Relaxed surfaces of Ag2CdSnSe4 (Pm)

Miller indices refer to the conventional cell with roughly a = 7.1 Å, b = 4.4 Å, c = 7.5 Å, beta = 90.0°. A slab's termination, or an adsorbate's site, needn't be the most stable one. Unless it was free, the lattice is the bulk crystal's, which may come from another functional.

A (001) slab (4 Ag, 2 Cd, 8 Se and 2 Sn atoms), relaxed in r2SCAN+rVV10 with the first 8 atoms held:
16
Lattice="4.1916 0 0 0 7.0305 0 0 0 27.1456" pbc="T T F"
Se 2.096 2.576 10.905
Cd 2.096 6.89 11.09
Ag 0 3.707 12.065
Se 0 6.253 12.427
Se 0 2.752 14.719
Ag 0 0.128 14.85
Sn 2.096 3.631 16.108
Se 2.096 6.152 16.087
Se 0 2.798 7.16
Ag 0 0.391 7.956
Se 2.096 6.066 8.522
Sn 2.096 3.519 8.584
Se 2.096 2.58 18.384
Cd 2.096 6.775 18.722
Ag 0 4.04 19.077
Se 0 6.312 20.149

A (101) slab (12 Ag, 6 Cd, 24 Se and 6 Sn atoms), relaxed in r2SCAN+rVV10 with the first 20 atoms held:
48
Lattice="8.3832 0 0 0 10.2509 0 0 0 29.87" pbc="T T F"
Se 2.096 8.668 11.727
Se 6.287 8.668 11.727
Ag 0 4.484 12.357
Ag 4.192 4.484 12.357
Se 0 1.888 13.46
Se 4.192 1.888 13.46
Cd 2.096 7.363 14.029
Cd 6.287 7.363 14.029
Se 0 5.949 14.47
Se 4.192 5.949 14.47
Sn 2.096 1.466 15.049
Sn 6.287 1.466 15.049
Se 2.096 9.345 15.896
Se 6.287 9.345 15.896
Ag 0 4.787 16.781
Ag 4.192 4.787 16.781
Se 2.096 3.196 16.884
Se 6.287 3.196 16.884
Ag 0 9.263 17.513
Ag 4.192 9.263 17.513
Se 0 6.941 8.344
Se 4.192 7.114 8.3
Ag 0 9.398 8.576
Se 4.192 0.804 8.826
Se 0 1.553 8.999
Cd 2.384 2.425 9.442
Cd 5.999 2.425 9.442
Sn 2.174 6.912 9.895
Sn 6.209 6.912 9.895
Se 2.095 4.557 10.87
Se 6.289 4.557 10.87
Ag 0 0.131 11.35
Ag 4.192 0.122 11.396
Se 4.192 6.645 18.613
Se 0 6.691 18.579
Cd 2.016 1.958 19.232
Cd 6.367 1.958 19.232
Se 4.192 0.585 19.58
Se 0 0.419 19.659
Sn 2.074 6.245 20.225
Sn 6.309 6.245 20.225
Ag 4.192 3.66 21.146
Se 1.74 3.893 21.081
Se 6.643 3.893 21.081
Ag 4.192 9.022 21.314
Ag 0 8.883 21.459
Se 2.159 7.715 22.24
Se 6.224 7.715 22.24

A (012) slab (8 Ag, 4 Cd, 16 Se and 4 Sn atoms), relaxed in r2SCAN+rVV10 with the first 12 atoms held:
32
Lattice="7.0305 0 0 0.0627 11.2609 0 0 0 24.6734" pbc="T T F"
Se 2.752 3.104 10.38
Ag 0.128 3.192 10.477
Ag 3.77 9.473 11.203
Se 6.316 9.715 11.472
Se 2.639 7.139 11.739
Cd 6.953 7.262 11.876
Sn 3.631 2.472 12.813
Se 6.152 2.457 12.797
Se 2.815 11.245 13.178
Ag 0.128 0.071 13.276
Ag 3.77 6.352 14.001
Se 6.316 6.594 14.271
Sn 3.622 8.871 7.208
Se 6.171 9.052 7.174
Se 2.751 6.351 7.682
Ag 0.314 7.051 8.216
Se 6.428 1.921 8.334
Se 2.643 10.424 9.048
Ag 4.188 1.139 9.122
Cd 6.891 10.761 9.126
Sn 3.601 5.61 9.987
Se 6.143 5.569 9.973
Se 2.678 3.999 14.578
Cd 6.936 4.138 14.769
Ag 0.691 8.459 15.272
Sn 3.765 10.47 15.546
Se 6.328 10.571 15.698
Se 3.084 8.1 15.926
Ag 4.153 2.808 16.456
Cd 0.418 1.379 16.774
Se 6.422 3.624 17.253
Se 2.86 0.73 17.383

A (21-1) slab (20 Ag, 10 Cd, 40 Se and 10 Sn atoms), relaxed in r2SCAN+rVV10 with the first 32 atoms held:
80
Lattice="10.941 0 0 4.5983 16.0058 0 0 0 27.0524" pbc="T T F"
Cd 1.696 3.008 11.266
Cd 9.466 11.01 11.266
Ag 10.899 6.946 11.436
Ag 7.728 14.949 11.436
Se 3.711 1.457 11.614
Se 2.21 5.587 11.553
Se 11.481 9.46 11.614
Se 9.98 13.59 11.553
Sn 7.043 5.306 12.261
Sn 3.871 13.309 12.261
Ag 8.559 1.543 12.436
Ag 5.388 9.546 12.436
Se 10.891 2.468 13.284
Se 7.72 10.471 13.284
Se 9.213 6.381 13.37
Se 6.042 14.384 13.37
Cd 4.908 2.085 13.796
Cd 12.677 10.088 13.796
Ag 3.17 6.023 13.966
Ag 10.939 14.026 13.966
Se 6.923 0.535 14.145
Se 5.422 4.664 14.084
Se 3.752 8.537 14.145
Se 13.192 12.667 14.084
Sn 10.254 4.383 14.791
Sn 7.083 12.386 14.791
Ag 0.83 0.62 14.966
Ag 8.599 8.623 14.966
Se 3.162 1.545 15.815
Se 10.932 9.548 15.815
Se 12.425 5.458 15.9
Se 9.253 13.461 15.9
Sn 12.413 6.165 7.399
Se 12.453 12.678 8.127
Se 4.686 4.6 8.184
Ag 2.469 3.527 8.386
Ag 10.275 11.525 8.421
Se 6.678 0.61 8.484
Se 2.91 8.182 8.489
Se 10.166 6.409 8.802
Se 7.305 14.74 8.812
Se 11.37 2.25 9.001
Se 8.102 10.454 8.972
Cd 9.592 4.014 9.509
Ag 5.029 2.324 9.566
Cd 6.531 12.479 9.578
Sn 11.586 14.49 9.687
Ag 5.134 15.594 9.709
Ag 12.797 10.67 9.754
Sn 3.994 6.368 9.883
Ag 8.651 8.148 9.946
Se 4.441 11.361 10.734
Se 7.445 3.302 10.761
Se 6.199 7.379 10.939
Se 13.863 15.327 10.987
Ag 6.594 5.165 16.382
Cd 7.745 1.418 16.468
Cd 4.71 9.197 16.488
Ag 14.094 13.202 16.531
Se 14.467 15.805 16.633
Se 6.907 7.712 16.673
Se 5.449 11.823 16.658
Se 8.87 3.91 16.828
Sn 2.685 3.533 17.301
Sn 10.37 11.538 17.291
Ag 11.91 7.661 17.427
Ag 3.867 0.372 18.16
Se 5.075 4.078 18.26
Cd 0.64 0.54 18.367
Se 3.401 8.013 18.442
Cd 8.591 8.496 18.376
Se 12.559 12.099 18.373
Se 5.977 1.884 18.481
Ag 7.048 12.884 18.473
Ag 10.614 5.179 18.552
Se 8.747 11.021 19.148
Se 1.122 3.053 19.198
Se 6.911 15.081 19.634
Se 10.506 7.443 19.727
Sn 12.612 9.46 19.744

A (21-1) slab (28 Ag, 14 Cd, 56 Se and 14 Sn atoms), relaxed in r2SCAN+rVV10 with the first 32 atoms held:
112
Lattice="10.941 0 0 4.5983 16.0058 0 0 0 32.1133" pbc="T T F"
Cd 4.908 2.085 13.796
Cd 12.677 10.088 13.796
Ag 3.17 6.023 13.966
Ag 10.939 14.026 13.966
Se 6.923 0.535 14.145
Se 5.422 4.664 14.084
Se 3.752 8.537 14.145
Se 13.192 12.667 14.084
Sn 10.254 4.383 14.791
Sn 7.083 12.386 14.791
Ag 0.83 0.62 14.966
Ag 8.599 8.623 14.966
Se 3.162 1.545 15.815
Se 10.932 9.548 15.815
Se 12.425 5.458 15.9
Se 9.253 13.461 15.9
Cd 8.119 1.162 16.327
Cd 4.948 9.165 16.327
Ag 6.381 5.101 16.497
Ag 14.151 13.104 16.497
Se 8.634 3.742 16.614
Se 5.462 11.745 16.614
Se 6.963 7.615 16.675
Se 14.733 15.618 16.675
Sn 2.525 3.461 17.322
Sn 10.295 11.463 17.322
Ag 11.811 7.701 17.497
Ag 8.64 15.704 17.497
Se 6.374 0.622 18.345
Se 3.202 8.625 18.345
Se 4.695 4.535 18.431
Se 12.465 12.538 18.431
Sn 12.421 6.122 7.464
Se 12.566 12.753 8.148
Se 6.89 14.612 8.072
Ag 2.468 3.518 8.424
Se 4.746 4.467 8.354
Ag 10.347 11.65 8.412
Se 6.799 0.744 8.565
Se 10 6.494 8.586
Se 2.903 8.1 8.593
Se 11.307 2.309 8.961
Se 8.164 10.596 8.999
Cd 9.544 4.111 9.442
Cd 6.387 12.506 9.359
Ag 5.077 15.588 9.504
Sn 11.792 14.597 9.714
Ag 4.946 2.105 9.782
Ag 8.429 8.177 9.842
Ag 12.776 10.824 9.896
Sn 4.032 6.295 9.966
Ag 8.065 15.32 10.182
Se 7.44 3.392 10.777
Se 4.446 11.418 10.788
Ag 10.852 7.022 11.044
Se 6.176 7.398 11.082
Se 14.008 15.383 11.088
Cd 9.486 11.3 11.242
Cd 1.578 3.023 11.251
Se 9.999 13.911 11.453
Se 2.159 5.607 11.591
Se 11.379 9.532 11.616
Se 3.468 1.356 11.762
Ag 8.486 1.63 12.422
Sn 7.15 5.343 12.369
Sn 3.991 13.352 12.38
Ag 5.407 9.696 12.548
Se 10.841 2.455 13.295
Se 9.378 6.406 13.339
Se 7.807 10.507 13.272
Se 6.216 14.354 13.331
Cd 0.329 0.196 18.905
Ag 9.785 4.474 18.872
Cd 8.097 8.269 18.897
Ag 6.468 12.391 18.97
Se 0.898 2.829 19.139
Se 8.647 10.88 19.149
Se 10.249 6.931 19.375
Se 7.083 14.871 19.366
Sn 5.784 2.563 19.838
Sn 13.499 10.542 19.844
Ag 3.847 6.689 20.012
Ag 11.46 14.768 20.202
Se 6.265 7.536 20.737
Se 8.021 3.651 20.755
Se 4.72 11.642 20.836
Se 13.992 15.531 20.757
Ag 2.166 3.272 21.374
Ag 9.668 11.348 21.52
Cd 7.834 15.67 21.731
Se 2.294 5.821 21.847
Cd 11.171 7.489 21.759
Se 11.969 10.076 21.817
Se 4.444 2.132 21.921
Se 9.826 13.923 21.998
Sn 9.083 1.623 22.166
Sn 5.816 9.623 22.151
Ag 7.482 5.797 22.365
Ag 14.792 14.487 23.086
Se 11.433 2.231 23.16
Se 8.016 10.165 23.226
Cd 4.065 6.666 23.415
Cd 11.705 14.685 23.549
Se 1.341 0.055 23.581
Ag 6.238 3.399 23.586
Se 9.791 6.239 23.595
Ag 13.597 11.176 23.602
Se 4.285 9.204 24.104
Se 7.622 1.252 24.165
Se 6.028 5.659 24.721
Sn 7.993 7.702 24.76
Se 13.42 13.312 24.847

A (011) slab (6 Ag, 3 Cd, 12 Se and 3 Sn atoms), relaxed in r2SCAN+rVV10 with the first 8 atoms held:
24
Lattice="7.0305 0 0 0.0627 8.6081 0 0 0 23.0784" pbc="T T F"
Ag 3.77 4.228 10.861
Sn 3.631 0.172 10.999
Se 6.152 0.153 10.989
Se 6.316 4.544 11.037
Se 2.639 2.195 12.127
Cd 6.953 2.356 12.217
Se 2.815 6.546 12.153
Ag 0.191 6.661 12.217
Se 6.323 6.218 6.848
Sn 3.62 2.093 7.31
Se 6.144 1.951 7.558
Ag 4.125 6.402 8.093
Se 2.696 4.23 8.479
Cd 6.983 4.34 8.502
Ag 6.6 8.072 8.51
Se 2.652 8.511 8.657
Ag 3.459 2.446 14.639
Sn 3.814 6.637 14.616
Se 6.15 2.157 14.694
Se 6.355 6.294 14.734
Ag 0.843 3.954 15.029
Cd 0.503 8.591 14.98
Se 2.889 0.092 15.813
Se 3.04 4.657 15.963

A (211) slab (10 Ag, 5 Cd, 20 Se and 5 Sn atoms), relaxed in r2SCAN+rVV10 with the first 16 atoms held:
40
Lattice="8.6084 0 0 4.4752 10.1303 0 0 0 27.9821" pbc="T T F"
Se 6.663 9.898 11.573
Se 11.055 9.842 11.701
Ag 4.204 3.978 12.282
Sn 8.756 4.154 12.298
Se 10.771 5.665 12.35
Se 6.515 5.584 12.472
Cd 4.396 0.113 12.988
Ag 4.57 10.08 13.16
Se 8.755 2.404 14.113
Se 4.539 2.348 14.242
Ag 10.771 6.614 14.822
Sn 6.715 6.79 14.839
Se 8.73 8.3 14.891
Se 4.474 8.22 15.013
Cd 2.355 2.749 15.529
Ag 6.662 2.586 15.701
Se 6.72 0.554 7.207
Se 2.245 0.512 7.637
Ag 4.394 9.085 8.18
Sn 9.113 9.746 8.214
Se 4.569 6.7 9.014
Se 8.901 7.398 8.95
Ag 6.276 1.405 9.744
Se 4.26 3.15 9.815
Sn 2.218 1.716 9.928
Se 8.549 3.051 9.967
Ag 6.594 7.538 10.28
Cd 11.198 7.567 10.366
Ag 4.539 0.366 16.383
Se 6.869 5.083 16.747
Se 2.594 4.963 16.86
Sn 4.571 9.588 17.254
Se 2.21 0.823 17.716
Se 6.765 1.014 17.786
Ag 4.716 6.005 17.847
Cd 9.105 5.966 17.849
Ag 10.118 9.092 18.714
Cd 7.095 8.679 19.206
Se 4.555 8.091 19.33
Se 9.036 7.311 20.053

A (311) slab (12 Ag, 6 Cd, 24 Se and 6 Sn atoms), relaxed in r2SCAN+rVV10 with the first 20 atoms held:
48
Lattice="8.6084 0 0 2.4342 13.0166 0 0 0 28.1741" pbc="T T F"
Ag 4.204 3.755 11.417
Sn 8.756 3.931 11.399
Se 4.622 12.504 11.543
Se 9.014 12.474 11.681
Cd 4.396 0.102 12.865
Se 8.73 8.504 13.132
Ag 2.529 12.992 13.065
Se 4.474 8.449 13.268
Ag 2.163 6.836 13.394
Sn 6.715 7.012 13.376
Se 8.755 2.569 13.521
Se 4.539 2.539 13.658
Cd 2.355 3.184 14.842
Ag 6.662 3.057 15.042
Se 6.689 11.585 15.109
Se 2.433 11.53 15.245
Ag 8.73 9.918 15.372
Sn 4.674 10.093 15.353
Se 6.714 5.65 15.498
Se 2.498 5.62 15.635
Se 9.217 12.31 7.145
Se 4.701 12.464 7.547
Sn 7.094 11.668 8.289
Ag 2.505 10.987 8.433
Se 4.292 2.434 9.176
Se 8.534 2.355 9.335
Ag 6.298 0.699 9.404
Se 6.847 9.515 9.473
Sn 2.215 1.093 9.557
Se 2.485 8.775 9.713
Ag 4.489 10.004 10.617
Cd 9.148 10.005 10.804
Se 2.133 5.41 11.141
Se 6.523 5.381 11.355
Ag 4.597 1.056 16.107
Cd 8.943 6.795 16.19
Ag 4.583 6.727 16.504
Sn 0.099 0.326 17.175
Se 2.243 1.707 17.346
Se 6.793 1.986 17.406
Se 4.814 9 17.681
Se 9.124 8.745 17.83
Cd 7.097 10.155 18.364
Ag 2.59 10.071 18.466
Ag 5.627 0.223 18.744
Cd 5.016 12.896 19.345
Se 2.478 12.372 19.558
Se 6.991 11.745 20.399

A (311) slab (18 Ag, 9 Cd, 36 Se and 9 Sn atoms), relaxed in r2SCAN+rVV10 with the first 24 atoms held:
72
Lattice="8.6084 0 0 2.4342 13.0166 0 0 0 34.1062" pbc="T T F"
Cd 2.355 3.184 14.842
Ag 6.662 3.057 15.042
Se 6.689 11.585 15.109
Se 2.433 11.53 15.245
Ag 8.73 9.918 15.372
Sn 4.674 10.093 15.353
Se 6.714 5.65 15.498
Se 2.498 5.62 15.635
Cd 8.923 6.265 16.819
Ag 4.621 6.138 17.019
Se 2.214 1.649 17.087
Se 6.566 1.594 17.222
Sn 0.198 0.158 17.331
Ag 6.689 12.999 17.349
Se 4.673 8.731 17.476
Se 9.065 8.701 17.613
Cd 6.882 9.346 18.797
Ag 2.58 9.219 18.997
Se 8.781 4.731 19.064
Se 4.525 4.676 19.2
Ag 2.214 3.063 19.326
Sn 6.766 3.239 19.308
Se 2.632 11.812 19.453
Se 7.024 11.783 19.59
Se 9.078 12.385 7.382
Se 4.703 12.571 7.715
Ag 2.517 11.155 8.531
Sn 7.027 11.651 8.59
Se 8.379 2.381 9.458
Se 2.333 8.802 9.514
Se 4.127 2.534 9.594
Se 6.638 9.423 9.581
Ag 6.109 0.766 9.687
Sn 2.052 1.125 9.762
Ag 4.217 10.002 10.715
Se 1.979 5.601 10.777
Cd 8.968 9.589 10.948
Se 6.411 5.508 11.324
Sn 8.622 4.105 11.42
Se 8.889 12.147 11.706
Se 4.447 12.456 11.68
Ag 3.759 4.047 11.782
Cd 4.308 0.042 12.829
Ag 8.434 0.084 13.049
Ag 2.238 6.312 13.201
Se 4.518 8.542 13.228
Se 8.906 8.284 13.295
Sn 6.696 7.046 13.384
Se 8.749 2.635 13.507
Se 4.545 2.483 13.657
Cd 4.821 12.504 20.795
Sn 4.117 6.827 20.879
Ag 9.181 12.415 20.889
Se 6.542 7.863 21.123
Se 1.678 8.356 21.328
Se 6.842 1.99 21.514
Ag 8.624 6.028 21.455
Se 2.697 1.909 21.658
Ag 6.63 10.325 22.097
Cd 9.158 3.088 22.224
Ag 4.797 3.369 22.282
Se 4.127 5.644 23.222
Sn 1.95 10.112 23.194
Se 4.264 11.22 23.265
Se 8.596 11.734 23.422
Cd 6.548 6.525 23.787
Se 8.602 4.924 23.914
Ag 1.821 6.673 24.14
Ag 7.692 9.742 24.683
Cd 4.594 9.145 25.076
Se 2.039 8.886 25.446
Se 6.607 7.949 25.986

A (10-1) slab (6 Ag, 3 Cd, 12 Se and 3 Sn atoms), relaxed in r2SCAN+rVV10 with the first 8 atoms held:
24
Lattice="4.1916 0 0 0 10.3366 0 0 0 28.7875" pbc="T T F"
Se 2.096 1.023 12.314
Ag 0 9.741 12.341
Ag 0 5.346 12.94
Se 0 7.73 13.944
Sn 2.096 2.028 14.624
Se 0 3.641 14.939
Cd 2.096 8.265 15.325
Se 2.096 0.313 16.474
Se 2.096 6.073 7.031
Ag 0 4.633 7.483
Se 0 2.278 8.534
Ag 0 10.244 9.119
Sn 2.096 6.601 9.453
Cd 2.096 2.615 10.089
Se 0 8.042 10.18
Se 2.096 4.928 11.345
Se 2.096 6.472 17.387
Ag 0 4.831 17.59
Ag 0 0.517 18.016
Se 0 2.823 19.233
Sn 2.096 7.561 19.693
Se 0 9.145 19.959
Cd 2.096 3.991 20.13
Se 2.096 6.044 21.643

A (111) slab (8 Ag, 4 Cd, 16 Se and 4 Sn atoms), relaxed in r2SCAN+rVV10 with the first 12 atoms held:
32
Lattice="8.1852 0 0 2.2004 8.3224 0 0 0 26.9486" pbc="T T F"
Se 3.34 3.518 11.059
Se 4.564 7.696 11.148
Se 6.358 0.635 11.682
Se 7.571 4.857 11.786
Cd 7.045 2.737 13.134
Ag 8.349 6.847 13.243
Ag 3.238 3.545 13.705
Sn 4.245 7.987 13.777
Se 1.193 1.975 14.311
Se 2.417 6.153 14.401
Se 6.412 7.414 14.934
Se 5.425 3.314 15.038
Se 5.287 5.364 7.645
Se 4.472 1.136 8.075
Ag 7.53 6.505 8.071
Se 1.84 6.363 8.206
Sn 6.155 3.117 8.256
Se 8.473 2.321 8.386
Ag 8.131 0.032 9.751
Cd 9.285 4.507 9.794
Ag 5.472 5.126 10.29
Sn 4.145 1.188 10.615
Ag 7.79 2.271 16.376
Cd 4.706 1.254 16.455
Ag 5.622 5.474 16.531
Sn 1.827 6.285 16.953
Se 8.125 4.723 17.534
Se 7.207 0.25 17.913
Ag 1.831 3.13 18.035
Se 3.865 5.772 18.394
Cd 1.731 0.058 18.465
Se 3.655 1.641 18.807

A (010) slab (6 Ag, 3 Cd, 12 Se and 3 Sn atoms), relaxed in r2SCAN+rVV10 with the first 8 atoms held:
24
Lattice="7.0305 0 0 0.0627 7.5187 0 0 0 24.879" pbc="T T F"
Ag 0.128 0.107 11.392
Ag 3.77 4.84 11.392
Se 6.316 5.203 11.392
Se 2.815 7.494 11.392
Se 6.152 1.344 13.487
Sn 3.631 1.365 13.487
Se 2.639 3.681 13.487
Cd 6.953 3.866 13.487
Se 6.357 4.673 6.884
Se 2.481 7.449 7.502
Ag 4.207 5.597 7.766
Ag 6.923 6.861 7.946
Se 2.759 3.788 9.202
Cd 0.032 3.907 9.249
Sn 3.52 1.35 9.273
Se 6.083 1.365 9.294
Ag 3.931 4.798 15.462
Se 2.883 7.439 15.459
Ag 0.175 0.229 15.706
Se 6.452 5.183 15.697
Cd 0.474 3.252 17.005
Se 2.998 3.554 17.592
Sn 3.741 1.1 17.78
Se 6.333 1.168 17.981

A (10-2) slab (8 Ag, 4 Cd, 16 Se and 4 Sn atoms), relaxed in r2SCAN+rVV10 with the first 11 atoms held:
32
Lattice="4.1916 0 0 0 16.0004 0 0 0 28.5174" pbc="T T F"
Cd 2.096 11.635 12.86
Ag 0 3.425 12.971
Sn 2.096 15.743 13.506
Ag 0 7.781 13.807
Se 0 1.171 14.319
Se 2.096 9.324 14.299
Se 0 5.363 14.684
Se 2.096 13.527 14.71
Cd 2.096 5.429 16.164
Ag 0 13.22 16.274
Sn 2.096 9.537 16.81
Se 2.096 5.541 7.605
Se 0 1.362 7.702
Ag 0 3.901 7.708
Cd 2.096 1.781 9.123
Sn 2.096 5.552 10.063
Ag 0 14.134 10.877
Ag 0 9.175 11.008
Se 2.096 15.597 10.994
Se 0 6.733 11.183
Se 2.096 3.363 11.307
Se 0 11.606 11.288
Ag 0 1.418 17.153
Se 2.096 3.062 17.609
Se 0 10.907 17.613
Se 2.096 7.336 18.044
Se 0 14.999 18.153
Ag 0 6.435 19.176
Cd 2.096 15.786 19.383
Sn 2.096 3.264 20.141
Se 0 4.689 20.963
Se 2.096 1.216 21.498

A (10-2) slab (12 Ag, 6 Cd, 24 Se and 6 Sn atoms), relaxed in r2SCAN+rVV10 with the first 11 atoms held:
48
Lattice="4.1916 0 0 0 16.0004 0 0 0 35.1248" pbc="T T F"
Cd 2.096 5.429 16.164
Ag 0 13.22 16.274
Sn 2.096 9.537 16.81
Ag 0 1.575 17.111
Se 2.096 3.118 17.603
Se 0 10.965 17.623
Se 2.096 7.321 18.014
Se 0 15.157 17.988
Cd 2.096 15.223 19.467
Ag 0 7.014 19.578
Sn 2.096 3.331 20.113
Se 2.096 5.59 7.616
Se 0 1.404 7.665
Ag 0 3.946 7.709
Cd 2.096 1.78 9.095
Sn 2.096 5.599 10.075
Ag 0 14.188 10.968
Ag 0 9.177 11.082
Se 2.096 15.655 11.067
Se 0 6.732 11.248
Se 0 11.628 11.187
Se 2.096 3.373 11.26
Cd 2.096 11.71 12.76
Ag 0 3.424 12.872
Sn 2.096 15.802 13.586
Ag 0 7.788 13.973
Se 2.096 9.38 14.271
Se 0 1.214 14.386
Se 0 5.312 14.68
Se 2.096 13.513 14.689
Ag 0 11.186 20.395
Se 2.096 12.767 20.659
Se 0 4.728 20.959
Se 2.096 1.114 21.317
Se 0 8.856 21.444
Ag 0 0.732 22.827
Cd 2.096 8.814 22.956
Sn 2.096 13.046 23.144
Ag 0 4.693 23.804
Se 0 14.384 24.005
Se 2.096 6.35 24.123
Se 2.096 11.05 24.705
Se 0 2.332 24.889
Ag 0 9.607 24.99
Cd 2.096 3.217 26.06
Sn 2.096 6.709 26.638
Se 0 8.246 27.163
Se 2.096 4.748 28.114
